Relaxed structures from a DFT study of CHCOH adsorbed on Ni(111)

They can include metastable forms and reference structures, such as a clean host or a free molecule. Learned potentials proposed many of the starting structures, and made any amorphous part.

A slab (C2H2Ni64O, net moment 38.3 μB), relaxed in rev-vdW-DF2 with the first 32 atoms held:
69
Lattice="9.8909 0 0 -4.9455 8.5658 0 0 0 22.5" pbc="T T F"
Ni 0 0 6
Ni 2.473 0 6
Ni 4.946 0 6
Ni 7.418 0 6
Ni -1.236 2.141 6
Ni 1.236 2.141 6
Ni 3.709 2.141 6
Ni 6.182 2.141 6
Ni -2.473 4.283 6
Ni 0 4.283 6
Ni 2.473 4.283 6
Ni 4.946 4.283 6
Ni -3.709 6.424 6
Ni -1.236 6.424 6
Ni 1.236 6.424 6
Ni 3.709 6.424 6
Ni 0 1.428 8.019
Ni 2.473 1.428 8.019
Ni 4.946 1.428 8.019
Ni 7.418 1.428 8.019
Ni -1.236 3.569 8.019
Ni 1.236 3.569 8.019
Ni 3.709 3.569 8.019
Ni 6.182 3.569 8.019
Ni -2.473 5.71 8.019
Ni 0 5.71 8.019
Ni 2.473 5.71 8.019
Ni 4.946 5.71 8.019
Ni -3.709 7.852 8.019
Ni -1.236 7.852 8.019
Ni 1.236 7.852 8.019
Ni 3.709 7.852 8.019
Ni 1.246 0.708 10.025
Ni 3.72 0.709 10.024
Ni 6.186 0.714 10.03
Ni 8.661 0.711 10.029
Ni 0.006 2.851 10.029
Ni 2.477 2.856 10.038
Ni 4.946 2.865 10.037
Ni 7.419 2.855 10.029
Ni -1.235 4.993 10.03
Ni 1.244 4.991 10.041
Ni 3.706 4.999 10.026
Ni 6.173 4.991 10.037
Ni -2.464 7.131 10.024
Ni 0.021 7.126 10.041
Ni 2.482 7.134 10.041
Ni 4.947 7.134 10.038
Ni 0.023 0.023 12.027
Ni 7.422 0.038 12.025
Ni 1.228 2.11 12.027
Ni 3.719 2.099 12.015
Ni 8.649 2.145 12.031
Ni 6.177 2.153 12.028
Ni -0.031 4.26 12.025
Ni 7.406 4.281 12.028
Ni -3.667 6.437 12.015
Ni -1.218 6.418 12.023
Ni -2.456 8.556 12.025
Ni 0.015 8.553 12.023
Ni 2.427 4.191 12.098
Ni 4.908 4.304 12.086
Ni 1.265 6.408 12.088
Ni 3.766 6.508 12.097
C 2.52 5.684 13.413
C 3.743 4.975 13.493
H 2.017 5.976 14.35
H 5.08 4.198 14.627
O 4.238 4.688 14.73

A slab (C2H2Ni64O, net moment 38.6 μB), relaxed in rev-vdW-DF2 with the first 32 atoms held:
69
Lattice="9.8909 0 0 -4.9455 8.5658 0 0 0 22.5" pbc="T T F"
Ni 0 0 6
Ni 2.473 0 6
Ni 4.946 0 6
Ni 7.418 0 6
Ni -1.236 2.141 6
Ni 1.236 2.141 6
Ni 3.709 2.141 6
Ni 6.182 2.141 6
Ni -2.473 4.283 6
Ni 0 4.283 6
Ni 2.473 4.283 6
Ni 4.946 4.283 6
Ni -3.709 6.424 6
Ni -1.236 6.424 6
Ni 1.236 6.424 6
Ni 3.709 6.424 6
Ni 0 1.428 8.019
Ni 2.473 1.428 8.019
Ni 4.946 1.428 8.019
Ni 7.418 1.428 8.019
Ni -1.236 3.569 8.019
Ni 1.236 3.569 8.019
Ni 3.709 3.569 8.019
Ni 6.182 3.569 8.019
Ni -2.473 5.71 8.019
Ni 0 5.71 8.019
Ni 2.473 5.71 8.019
Ni 4.946 5.71 8.019
Ni -3.709 7.852 8.019
Ni -1.236 7.852 8.019
Ni 1.236 7.852 8.019
Ni 3.709 7.852 8.019
Ni 1.239 0.704 10.04
Ni 3.718 0.711 10.027
Ni 6.2 0.71 10.038
Ni 8.667 0.715 10.03
Ni 2.458 2.84 10.044
Ni 4.945 2.849 10.025
Ni -0.002 2.851 10.039
Ni 7.427 2.853 10.038
Ni -1.233 4.993 10.028
Ni 1.243 4.995 10.028
Ni 3.708 4.991 10.026
Ni 6.181 4.99 10.025
Ni -2.467 7.133 10.027
Ni 0.011 7.137 10.029
Ni 2.485 7.148 10.038
Ni 4.955 7.138 10.037
Ni 3.702 2.132 12.023
Ni 6.157 2.158 12.019
Ni -2.482 4.306 12.026
Ni 0.012 4.321 12.021
Ni 2.469 4.268 12.023
Ni 4.941 4.273 12.025
Ni -3.682 6.393 12.026
Ni -1.215 6.426 12.029
Ni 1.256 6.432 12.024
Ni 3.719 6.384 12.02
Ni -2.424 8.541 12.02
Ni 0.024 8.564 12.024
Ni 7.457 0.013 12.09
Ni 1.21 2.116 12.093
Ni -1.277 2.23 12.106
Ni -4.881 8.472 12.106
C 8.703 0.731 13.418
C 0.038 1.437 13.495
H 8.189 0.433 14.35
O 0.619 1.772 14.686
H 0.058 1.452 15.424
